Relaxed surfaces of SrNbO3 (Cmcm)

Miller indices refer to the conventional cell with roughly a = 4.0 Å, b = 64.7 Å, c = 4.1 Å. A slab's termination, or an adsorbate's site, needn't be the most stable one. Unless it was free, the lattice is the bulk crystal's, which may come from another functional.

A (010) slab (16 Nb, 48 O and 16 Sr atoms), relaxed in r2SCAN:
80
Lattice="4.0621 0 0 0 8.0348 0 0 0 45.7098" pbc="T T F"
O 3.041 0.26 7.781
O 3.041 3.751 7.781
Sr 1.009 2.006 7.899
Sr 1.009 6.024 7.975
O 3.041 6.023 9.478
Nb 3.041 0.006 9.725
O 1.009 4.022 9.744
Nb 3.041 4.006 9.725
O 1.009 8.025 9.745
O 3.041 2.006 10.023
O 3.041 4.258 11.736
O 3.041 7.788 11.736
Sr 1.009 2.007 11.808
Sr 1.009 6.024 11.859
O 3.041 2.006 13.534
O 1.009 4.013 13.759
Nb 3.041 4.014 13.77
O 1.009 8.034 13.759
Nb 3.041 8.033 13.769
O 3.041 6.023 13.983
O 3.041 0.208 15.784
Sr 1.009 2.006 15.837
O 3.041 3.804 15.784
Sr 1.009 6.024 15.826
O 3.041 6.023 17.56
O 1.009 4.015 17.742
O 1.009 8.032 17.742
Nb 3.041 0.002 17.79
Nb 3.041 4.011 17.789
O 3.041 2.006 17.94
O 3.041 4.156 19.753
O 3.041 7.891 19.753
Sr 1.009 2.006 19.917
Sr 1.009 6.023 19.946
O 3.041 2.006 21.605
O 1.009 4.03 21.647
O 1.009 8.017 21.647
Nb 3.041 4.027 21.838
O 3.041 6.023 21.774
Nb 3.041 8.02 21.838
Nb 1.009 0.009 23.811
Nb 1.009 4.003 23.811
O 1.009 2.006 23.874
O 3.041 0.012 24.001
O 3.041 4 24.001
O 1.009 6.023 24.044
Sr 3.041 2.006 25.703
Sr 3.041 6.023 25.732
O 1.009 0.139 25.895
O 1.009 3.873 25.895
O 1.009 6.023 27.709
Nb 1.009 4.019 27.859
O 3.041 4.014 27.907
Nb 1.009 8.028 27.859
O 3.041 8.032 27.907
O 1.009 2.006 28.088
Sr 3.041 2.006 29.823
Sr 3.041 6.023 29.812
O 1.009 4.226 29.864
O 1.009 7.821 29.864
O 1.009 2.006 31.666
Nb 1.009 4.016 31.879
O 3.041 4.016 31.89
Nb 1.009 8.031 31.879
O 3.041 8.03 31.89
O 1.009 6.023 32.114
Sr 3.041 2.006 33.789
Sr 3.041 6.024 33.84
O 1.009 0.24 33.912
O 1.009 3.771 33.912
O 1.009 6.023 35.625
O 3.041 0.005 35.904
Nb 1.009 4.023 35.924
O 3.041 4.007 35.904
Nb 1.009 8.024 35.924
O 1.009 2.006 36.17
Sr 3.041 2.007 37.674
Sr 3.041 6.023 37.75
O 1.009 4.277 37.868
O 1.009 7.768 37.868

A (021) slab (24 Nb, 72 O and 24 Sr atoms), relaxed in r2SCAN:
120
Lattice="4.0174 0 0 -2.0087 32.7372 0 0 0 27.2534" pbc="T T F"
O 2.009 4.528 7.864
Sr 0 6.394 7.89
O 0 22.524 7.981
O 2.009 0.623 8.154
Sr 0 2.272 8.255
O 0 18.984 8.305
Sr 2.009 21.092 8.261
O 2.009 31.187 8.552
Nb 0 31.336 8.668
Sr 2.009 17.165 8.755
O 0 12.754 9.037
Nb 2.009 12.777 9.091
O 2.009 14.773 9.088
O 0 29.148 9.131
O 2.009 10.755 9.175
O 0 8.702 9.369
Nb 2.009 8.804 9.39
O 2.009 27.229 9.493
Nb 0 27.283 9.514
O 0 25.25 9.557
O 2.009 6.683 9.662
Nb 0 23.286 9.691
Nb 2.009 4.661 9.792
O 0 4.699 9.853
O 2.009 23.205 9.881
O 2.009 2.695 10.001
Nb 2.009 0.621 10.235
O 0 0.798 10.282
Nb 0 19.231 10.261
O 2.009 19.226 10.286
O 0 21.222 10.261
O 0 17.148 10.447
O 0 31.286 10.733
Sr 0 14.734 10.799
Sr 2.009 29.689 10.846
O 2.009 12.778 11.018
Sr 0 10.851 11.083
O 2.009 8.868 11.403
O 0 27.349 11.409
Sr 2.009 25.425 11.522
Sr 0 6.848 11.655
O 2.009 4.871 11.841
O 0 23.523 11.79
Sr 2.009 21.577 12.039
Sr 0 2.693 12.18
O 2.009 1.013 12.326
O 0 19.304 12.276
Sr 2.009 17.604 12.525
O 2.009 15.157 12.736
O 2.009 31.504 12.822
Nb 0 31.686 12.849
O 0 13.102 12.994
Nb 2.009 13.098 13.001
O 0 29.601 13.148
O 2.009 11.103 13.276
O 0 9.09 13.417
Nb 2.009 9.081 13.411
O 2.009 27.611 13.441
Nb 0 27.682 13.424
O 2.009 7.065 13.601
O 0 25.673 13.652
O 0 5.126 13.812
Nb 2.009 5.055 13.829
O 2.009 23.647 13.836
Nb 0 23.656 13.842
O 0 21.634 13.978
O 2.009 3.136 14.105
Nb 0 19.639 14.252
O 2.009 19.635 14.259
Nb 2.009 1.051 14.405
O 0 1.233 14.432
O 0 17.58 14.517
Sr 0 15.133 14.729
O 0 31.724 14.927
O 2.009 13.434 14.978
Sr 2.009 30.044 15.074
Sr 0 11.16 15.214
O 0 27.866 15.412
O 2.009 9.215 15.464
Sr 2.009 25.889 15.598
Sr 0 7.312 15.731
O 2.009 5.388 15.845
O 0 23.869 15.85
O 0 19.959 16.236
Sr 2.009 21.886 16.17
Sr 0 3.048 16.408
O 2.009 1.451 16.52
Sr 2.009 18.003 16.454
O 2.009 15.589 16.806
O 2.009 11.515 16.992
O 0 13.511 16.968
Nb 2.009 13.506 16.992
O 2.009 31.939 16.971
Nb 0 32.116 17.018
O 0 30.042 17.252
O 0 9.532 17.372
O 2.009 28.038 17.4
Nb 0 28.076 17.462
Nb 2.009 9.452 17.563
O 0 26.055 17.592
Nb 2.009 5.454 17.74
O 2.009 7.488 17.696
O 0 5.508 17.76
Nb 0 23.933 17.863
O 2.009 24.035 17.884
O 2.009 3.589 18.122
O 0 21.983 18.078
O 0 17.964 18.166
Nb 0 19.96 18.162
O 2.009 19.983 18.216
Sr 0 15.572 18.498
Nb 2.009 1.401 18.585
O 0 1.55 18.702
O 2.009 13.753 18.948
Sr 0 11.645 18.992
Sr 2.009 30.465 18.999
O 0 32.115 19.099
O 2.009 10.213 19.272
Sr 2.009 26.343 19.363
O 0 28.209 19.389

A (150) slab (40 Nb, 120 O and 40 Sr atoms), relaxed in r2SCAN:
200
Lattice="4.0621 0 0 0 34.0014 0 0 0 34.5276" pbc="T T F"
O 3.047 18.897 7.884
O 3.047 12.17 8.156
O 3.047 6.111 8.316
Sr 1.016 20.108 8.272
Sr 3.047 26.706 8.51
O 1.016 14.028 8.604
Nb 3.047 13.963 8.615
O 3.047 33.209 8.677
Nb 1.016 33.359 8.733
Sr 1.016 7.505 8.75
O 1.016 1.267 8.907
O 3.047 16.01 8.932
O 1.016 28.728 8.85
O 3.047 9.277 9.152
O 3.047 3.14 9.296
O 1.016 22.273 9.306
Sr 3.047 30.45 9.326
Sr 1.016 11.294 9.361
Nb 1.016 3.192 9.533
Nb 3.047 17.871 9.472
O 1.016 17.917 9.628
Nb 1.016 24.175 9.563
O 3.047 24.312 9.573
O 1.016 31.655 9.62
Nb 3.047 5.155 9.941
O 1.016 5.313 10.065
O 1.016 26.24 10.094
O 3.047 13.738 10.505
O 3.047 19.674 10.507
O 3.047 28.139 10.739
Nb 1.016 28.158 10.707
Sr 3.047 0.853 10.776
Sr 1.016 15.417 10.831
O 3.047 7.061 10.859
Sr 3.047 22.013 11.01
O 1.016 9.034 11.102
Nb 3.047 9.015 11.061
O 1.016 2.603 11.289
O 3.047 10.983 11.463
O 3.047 17.104 11.462
O 1.016 24.012 11.578
O 1.016 30.011 11.55
Nb 1.016 32.134 11.668
O 3.047 32.095 11.672
O 3.047 4.618 11.92
Sr 1.016 18.977 12.018
Sr 3.047 25.737 12.101
O 1.016 12.832 12.34
Nb 3.047 12.826 12.295
O 1.016 0.021 12.463
Sr 1.016 6.357 12.465
O 1.016 27.469 12.624
O 1.016 21.329 12.792
O 3.047 8.636 13.108
O 3.047 14.712 13.062
O 3.047 1.843 13.161
Nb 1.016 2.001 13.224
Sr 3.047 29.704 13.164
O 1.016 16.667 13.434
Nb 3.047 16.675 13.432
Nb 1.016 23.242 13.416
O 3.047 23.25 13.427
Sr 1.016 10.288 13.574
O 1.016 31.614 13.736
Nb 3.047 3.913 13.751
O 1.016 4.091 13.857
O 3.047 18.622 14
O 1.016 25.122 14.116
O 3.047 12.101 14.156
O 3.047 5.95 14.337
Sr 3.047 33.511 14.397
Nb 1.016 27.084 14.581
O 3.047 27.081 14.593
Sr 1.016 14.119 14.733
Sr 3.047 20.922 14.8
O 1.016 7.837 14.986
Nb 3.047 7.818 14.977
O 1.016 1.285 15.058
O 1.016 29.053 15.076
O 1.016 22.652 15.337
O 3.047 16.169 15.389
O 3.047 30.944 15.648
O 3.047 3.517 15.727
O 3.047 9.678 15.653
Nb 1.016 30.987 15.66
Sr 1.016 17.803 15.873
Sr 3.047 24.631 15.927
Nb 3.047 11.637 16.118
O 1.016 11.656 16.113
Sr 1.016 5.185 16.256
O 1.016 32.844 16.302
O 1.016 26.507 16.496
O 3.047 13.61 16.647
O 1.016 20.114 16.582
O 3.047 0.661 16.911
O 3.047 7.204 16.932
Nb 1.016 0.823 16.965
Sr 3.047 28.496 17.06
O 1.016 15.502 17.276
Nb 3.047 15.513 17.272
Nb 1.016 22.049 17.255
O 3.047 22.06 17.252
Sr 1.016 9.065 17.467
Nb 3.047 2.737 17.563
O 1.016 2.899 17.617
O 1.016 30.358 17.596
O 3.047 17.448 17.946
O 1.016 23.952 17.881
O 3.047 11.055 18.032
O 3.047 4.717 18.225
Sr 3.047 32.377 18.271
Nb 1.016 25.924 18.41
O 3.047 25.905 18.414
Sr 1.016 12.93 18.6
Sr 3.047 19.758 18.654
O 1.016 0.043 18.801
O 1.016 6.617 18.88
Nb 3.047 6.574 18.868
O 1.016 27.883 18.874
O 1.016 21.392 19.139
O 3.047 14.91 19.19
O 3.047 2.275 19.47
O 3.047 8.508 19.451
O 3.047 29.724 19.541
Nb 1.016 29.743 19.551
Sr 1.016 16.639 19.728
Sr 3.047 23.443 19.795
O 1.016 10.481 19.934
Nb 3.047 10.477 19.947
Sr 1.016 4.05 20.13
O 1.016 31.611 20.19
O 3.047 12.439 20.412
O 1.016 25.46 20.371
O 1.016 18.94 20.527
O 3.047 33.47 20.671
O 3.047 5.947 20.792
Nb 1.016 33.648 20.777
Sr 3.047 27.274 20.954
O 1.016 14.311 21.1
Nb 3.047 14.319 21.112
Nb 1.016 20.886 21.096
O 3.047 20.894 21.094
Nb 3.047 1.559 21.303
O 1.016 1.717 21.367
Sr 1.016 7.857 21.364
O 1.016 28.925 21.419
O 1.016 22.849 21.465
O 3.047 16.233 21.736
O 3.047 10.092 21.904
O 3.047 3.539 22.065
Sr 3.047 31.204 22.062
Nb 1.016 24.735 22.232
O 3.047 24.73 22.188
Sr 1.016 11.825 22.427
Sr 3.047 18.584 22.509
O 1.016 32.943 22.607
Nb 3.047 5.427 22.859
O 1.016 5.466 22.855
O 3.047 13.55 22.949
O 3.047 7.55 22.977
O 1.016 20.458 23.065
O 1.016 26.578 23.064
O 3.047 0.957 23.238
O 3.047 28.527 23.425
Sr 1.016 15.549 23.518
Nb 1.016 28.546 23.467
Sr 3.047 22.145 23.696
O 1.016 30.5 23.668
Sr 1.016 2.707 23.751
O 1.016 9.423 23.789
Nb 3.047 9.403 23.821
O 1.016 17.887 24.02
O 1.016 23.823 24.023
O 3.047 11.321 24.433
O 3.047 32.248 24.462
Nb 1.016 32.407 24.587
O 3.047 5.906 24.907
O 3.047 19.644 24.9
Nb 3.047 0.368 24.995
O 1.016 13.25 24.955
Nb 3.047 13.386 24.964
Nb 1.016 19.69 25.056
O 1.016 0.42 25.232
Sr 1.016 7.111 25.201
O 3.047 15.289 25.221
Sr 3.047 26.267 25.167
O 1.016 28.285 25.375
O 3.047 2.293 25.621
O 1.016 21.552 25.595
O 3.047 8.834 25.678
Nb 3.047 4.203 25.795
Sr 3.047 30.056 25.777
O 1.016 4.352 25.851
O 3.047 23.533 25.924
Nb 1.016 23.599 25.912
Sr 1.016 10.855 26.018
O 1.016 31.45 26.212
Sr 3.047 17.454 26.256
O 1.016 25.391 26.372
O 1.016 18.664 26.644

A (0 12 1) slab (32 Nb, 96 O and 32 Sr atoms), relaxed in r2SCAN with the first 60 atoms held:
160
Lattice="4.0174 0 0 -2.0087 40.6111 0 0 0 28.3774" pbc="T T F"
Sr 2.009 5.582 11.872
O 2.009 25.785 11.949
O 0 15.604 11.97
Nb 0 25.752 11.974
O 0 35.854 12.012
Nb 0 8.36 12.327
O 2.009 8.354 12.331
Sr 2.009 28.552 12.412
O 0 38.715 12.404
O 0 18.34 12.456
O 0 1.062 12.724
Sr 2.009 11.226 12.716
O 0 21.437 12.672
Nb 0 31.417 12.801
O 2.009 31.423 12.797
O 0 3.924 13.116
Nb 0 14.026 13.154
O 2.009 13.993 13.179
O 0 24.174 13.158
Sr 2.009 34.196 13.256
O 0 6.737 13.545
Sr 2.009 16.956 13.495
O 0 27.002 13.575
Nb 0 37.08 13.631
O 2.009 37.072 13.637
O 0 9.576 13.954
Nb 0 19.703 13.973
O 0 29.795 14.019
O 2.009 19.589 14.059
Sr 2.009 2.481 14.198
Sr 2.009 39.734 14.179
O 2.009 22.626 14.319
O 0 12.421 14.359
Nb 0 22.512 14.404
O 0 32.64 14.423
Nb 0 5.136 14.746
O 2.009 5.144 14.74
O 0 15.214 14.802
O 0 35.478 14.833
Sr 2.009 25.26 14.882
Sr 2.009 8.02 15.121
O 0 18.042 15.22
Nb 0 28.19 15.223
O 2.009 28.223 15.198
O 0 38.292 15.261
Nb 0 10.798 15.576
O 2.009 10.792 15.58
O 2.009 0.542 15.653
O 0 20.778 15.706
Sr 2.009 30.99 15.662
O 0 23.875 15.921
O 0 3.5 15.973
Sr 2.009 13.664 15.965
O 2.009 33.861 16.046
Nb 0 33.855 16.051
O 0 6.362 16.366
O 2.009 16.431 16.428
Nb 0 16.464 16.404
O 0 26.612 16.407
Sr 2.009 36.634 16.505
O 2.009 39.112 7.186
Sr 0 38.014 7.648
O 2.009 17.761 7.76
O 0 7.449 7.938
Nb 0 17.422 8.114
O 0 27.667 8.272
Nb 0 -0.001 8.365
O 2.009 0.067 8.437
O 0 10.295 8.428
Sr 2.009 8.938 8.549
Sr 2.009 20.359 8.587
O 0 30.626 8.567
Sr 2.009 3.132 8.862
O 0 33.426 8.903
O 0 13.148 8.999
Nb 0 6.039 9.084
O 0 15.783 9.052
Sr 2.009 26.455 9.118
O 2.009 5.749 9.16
Nb 0 23.401 9.246
O 2.009 23.378 9.205
O 0 19.02 9.289
O 0 36.436 9.431
Nb 0 29.049 9.478
Sr 2.009 31.851 9.459
O 0 21.531 9.693
O 0 1.414 9.845
Nb 0 11.525 9.805
O 2.009 29.005 9.795
O 0 25.174 9.946
Sr 2.009 14.321 9.965
O 2.009 11.492 10.095
Nb 0 34.623 10.25
O 0 4.218 10.275
O 2.009 34.682 10.499
Nb 0 17.167 10.68
O 2.009 17.104 10.75
O 0 6.941 10.859
Sr 2.009 37.203 10.939
Sr 2.009 0.092 11.066
O 2.009 20.163 11.069
O 0 27.536 11.052
Nb 0 20.014 11.171
O 0 9.972 11.278
O 0 30.273 11.288
Nb 0 2.69 11.49
O 2.009 2.684 11.48
O 0 12.733 11.689
O 0 33.136 11.717
Sr 2.009 22.75 11.815
Sr 2.009 19.465 16.563
O 0 9.08 16.66
O 0 29.482 16.688
Nb 0 39.525 16.888
O 2.009 39.531 16.898
O 0 11.942 17.089
O 0 32.244 17.099
Nb 0 22.202 17.206
Sr 0 1.512 17.311
O 0 14.679 17.325
O 2.009 22.053 17.309
Sr 2.009 5.012 17.438
O 0 35.275 17.519
O 2.009 25.111 17.627
Nb 0 25.049 17.698
O 2.009 7.534 17.878
Nb 0 7.592 18.128
O 0 37.998 18.102
O 2.009 30.724 18.283
O 0 17.041 18.432
Sr 2.009 27.895 18.412
O 2.009 0.19 18.532
O 2.009 13.211 18.582
Nb 0 30.691 18.573
O 0 20.684 18.684
O 0 5.779 18.947
Sr 2.009 10.364 18.919
Nb 0 13.167 18.9
Nb 0 18.814 19.131
O 0 23.195 19.089
O 2.009 18.837 19.172
O 2.009 36.467 19.217
Sr 2.009 15.761 19.26
O 0 26.433 19.326
Nb 0 36.177 19.293
O 0 29.068 19.378
O 0 8.79 19.474
Sr 2.009 39.084 19.515
O 0 11.59 19.81
Sr 2.009 21.857 19.791
Sr 2.009 33.277 19.828
O 0 1.537 19.94
O 0 31.921 19.95
Nb 2.009 1.605 20.012
O 0 14.549 20.106
Nb 0 24.794 20.263
O 0 34.766 20.439
O 2.009 24.455 20.617
Sr 0 4.201 20.73
O 2.009 3.103 21.191

A (021) slab (24 Nb, 72 O and 24 Sr atoms), relaxed in r2SCAN:
120
Lattice="4.0174 0 0 -2.0087 32.7372 0 0 0 28.2463" pbc="T T F"
O 0 26.581 7.991
Sr 2.009 25.111 8.309
O 0 22.807 8.399
O 2.009 0.543 8.539
Sr 0 2.054 8.513
O 0 19.165 8.761
Sr 2.009 21.026 8.76
O 2.009 31.201 9.085
Sr 2.009 17.063 9.163
Nb 0 31.341 9.201
O 0 12.686 9.549
Nb 2.009 12.693 9.605
O 2.009 14.705 9.62
O 2.009 10.688 9.688
Nb 0 27.303 9.715
O 0 29.195 9.703
O 2.009 2.813 9.939
O 2.009 27.154 9.907
O 0 8.662 9.956
Nb 2.009 8.685 10
O 0 25.17 10.151
O 2.009 6.642 10.342
Nb 0 23.206 10.311
O 2.009 23.191 10.335
O 0 4.656 10.501
Nb 2.009 4.682 10.522
Nb 2.009 0.708 10.63
O 0 0.921 10.7
Nb 0 19.168 10.712
O 2.009 19.161 10.748
O 0 21.199 10.698
O 0 17.112 10.807
O 0 31.4 11.234
Sr 0 14.701 11.262
Sr 2.009 29.661 11.381
Sr 0 10.833 11.541
O 2.009 12.738 11.535
O 0 27.271 11.827
O 2.009 8.959 11.903
Sr 0 6.862 12.109
Sr 2.009 25.531 12.055
O 0 23.468 12.321
O 2.009 4.662 12.435
Sr 2.009 21.505 12.6
O 0 19.292 12.734
O 2.009 1.07 12.804
Sr 0 2.679 12.79
Sr 2.009 17.597 13.031
O 2.009 15.163 13.258
O 2.009 31.535 13.306
Nb 0 31.723 13.313
O 0 13.106 13.517
Nb 2.009 13.097 13.509
O 0 29.62 13.504
O 2.009 11.118 13.814
O 2.009 27.639 13.813
Nb 0 27.691 13.776
O 0 9.089 13.9
Nb 2.009 9.09 13.904
O 2.009 7.03 14.03
O 0 25.708 14.217
Nb 0 23.647 14.343
O 2.009 23.648 14.347
O 0 5.098 14.433
O 0 21.619 14.432
Nb 2.009 5.046 14.47
O 2.009 3.117 14.742
Nb 0 19.64 14.737
O 2.009 19.632 14.73
Nb 2.009 1.014 14.933
O 0 1.202 14.94
O 0 17.574 14.989
Sr 0 15.14 15.215
O 0 31.667 15.443
O 2.009 13.445 15.512
Sr 2.009 30.058 15.456
Sr 0 11.232 15.647
O 0 28.076 15.811
O 2.009 9.269 15.925
Sr 2.009 25.875 16.137
Sr 0 7.206 16.192
O 0 23.778 16.343
O 2.009 5.466 16.419
O 0 19.999 16.711
Sr 2.009 21.904 16.705
Sr 0 3.076 16.865
O 2.009 1.337 17.012
Sr 2.009 18.036 16.984
O 2.009 15.625 17.439
O 2.009 11.538 17.549
O 0 13.576 17.498
Nb 2.009 13.569 17.534
O 2.009 31.817 17.546
Nb 0 32.029 17.616
Nb 0 28.056 17.725
O 2.009 28.082 17.745
O 0 9.547 17.911
Nb 2.009 9.531 17.935
O 0 26.096 17.904
O 2.009 7.567 18.095
Nb 0 24.052 18.247
O 0 5.583 18.339
O 2.009 24.075 18.29
O 0 29.925 18.307
O 2.009 3.542 18.543
Nb 2.009 5.434 18.531
O 0 18.032 18.626
Nb 0 20.044 18.641
O 0 22.05 18.558
O 2.009 20.051 18.698
Nb 2.009 1.396 19.046
Sr 0 15.675 19.083
O 0 1.536 19.162
Sr 0 11.712 19.487
O 2.009 13.572 19.485
Sr 2.009 30.683 19.733
O 0 32.194 19.707
O 2.009 9.93 19.848
Sr 0 7.626 19.937
O 2.009 6.156 20.256

A (110) slab (24 Nb, 72 O and 24 Sr atoms), relaxed in r2SCAN:
120
Lattice="4.0621 0 0 0 32.5462 0 0 0 27.2889" pbc="T T F"
O 3.047 1.707 7.872
O 3.047 5.303 7.984
Sr 1.016 3.144 8.052
O 3.047 9.492 8.218
Sr 1.016 7.209 8.342
O 3.047 13.057 8.415
Sr 1.016 11.287 8.489
Sr 1.016 15.233 8.7
O 3.047 19.587 8.929
O 1.016 21.581 8.915
Nb 1.016 19.583 8.972
O 1.016 17.59 9.08
O 3.047 23.602 9.149
Nb 1.016 23.584 9.178
O 1.016 25.611 9.342
Nb 1.016 27.627 9.439
O 3.047 27.593 9.398
O 1.016 29.592 9.449
O 3.047 31.506 9.535
Nb 3.047 1.06 9.669
Nb 1.016 31.59 9.709
O 1.016 1.249 9.757
Nb 3.047 5.147 9.929
O 1.016 5.178 9.943
O 3.047 7.2 9.921
O 3.047 3.205 10.051
O 1.016 9.19 10.173
Nb 3.047 9.197 10.15
O 3.047 15.265 10.305
O 1.016 13.225 10.391
Nb 3.047 13.22 10.354
O 3.047 11.189 10.501
Sr 3.047 17.674 10.705
Sr 3.047 21.514 10.794
O 1.016 19.662 10.902
O 1.016 23.337 11.084
Sr 3.047 25.51 11.075
O 1.016 27.585 11.352
Sr 3.047 29.567 11.414
O 1.016 31.373 11.59
O 3.047 1.08 11.691
Sr 1.016 2.862 11.85
O 3.047 5.311 11.948
Sr 1.016 7.028 12.169
O 3.047 8.909 12.155
Sr 1.016 11.014 12.35
O 3.047 13.241 12.385
Sr 1.016 14.87 12.588
O 1.016 17.296 12.684
Nb 1.016 19.345 12.891
O 3.047 19.344 12.902
Nb 1.016 23.345 13.091
O 3.047 23.342 13.107
O 1.016 25.376 13.062
O 1.016 21.322 13.164
O 3.047 27.341 13.346
Nb 1.016 27.366 13.342
O 1.016 29.333 13.569
O 3.047 31.242 13.57
Nb 1.016 31.432 13.624
Nb 3.047 0.867 13.665
O 1.016 1.056 13.719
O 3.047 2.965 13.72
Nb 3.047 4.932 13.946
O 1.016 4.958 13.943
O 3.047 10.976 14.125
O 3.047 6.922 14.227
O 1.016 8.956 14.181
Nb 3.047 8.953 14.198
O 1.016 12.955 14.387
Nb 3.047 12.953 14.398
O 3.047 15.002 14.605
Sr 3.047 17.428 14.701
O 1.016 19.057 14.904
Sr 3.047 21.284 14.939
O 1.016 23.39 15.134
Sr 3.047 25.271 15.12
O 1.016 26.987 15.341
Sr 3.047 29.436 15.439
O 1.016 31.218 15.598
O 3.047 0.925 15.699
Sr 1.016 2.732 15.875
O 3.047 4.713 15.937
Sr 1.016 6.788 16.214
O 3.047 8.962 16.205
O 3.047 12.636 16.387
Sr 1.016 10.785 16.495
Sr 1.016 14.624 16.584
O 1.016 21.109 16.788
Nb 1.016 19.079 16.935
O 3.047 19.073 16.898
O 1.016 17.034 16.984
Nb 1.016 23.101 17.139
O 3.047 23.109 17.116
O 1.016 29.093 17.237
O 3.047 27.12 17.346
O 1.016 25.099 17.368
Nb 1.016 27.152 17.36
O 3.047 31.049 17.532
Nb 3.047 0.708 17.579
Nb 1.016 31.238 17.62
O 1.016 0.793 17.754
O 3.047 2.706 17.84
Nb 3.047 4.672 17.85
O 1.016 4.705 17.891
O 3.047 6.687 17.947
O 1.016 8.696 18.14
Nb 3.047 8.714 18.11
O 3.047 14.708 18.209
Nb 3.047 12.715 18.317
O 3.047 10.717 18.374
O 1.016 12.711 18.36
Sr 3.047 17.065 18.589
Sr 3.047 21.011 18.8
O 1.016 19.241 18.874
Sr 3.047 25.089 18.947
O 1.016 22.806 19.071
Sr 3.047 29.155 19.237
O 1.016 26.995 19.305
O 1.016 30.591 19.417
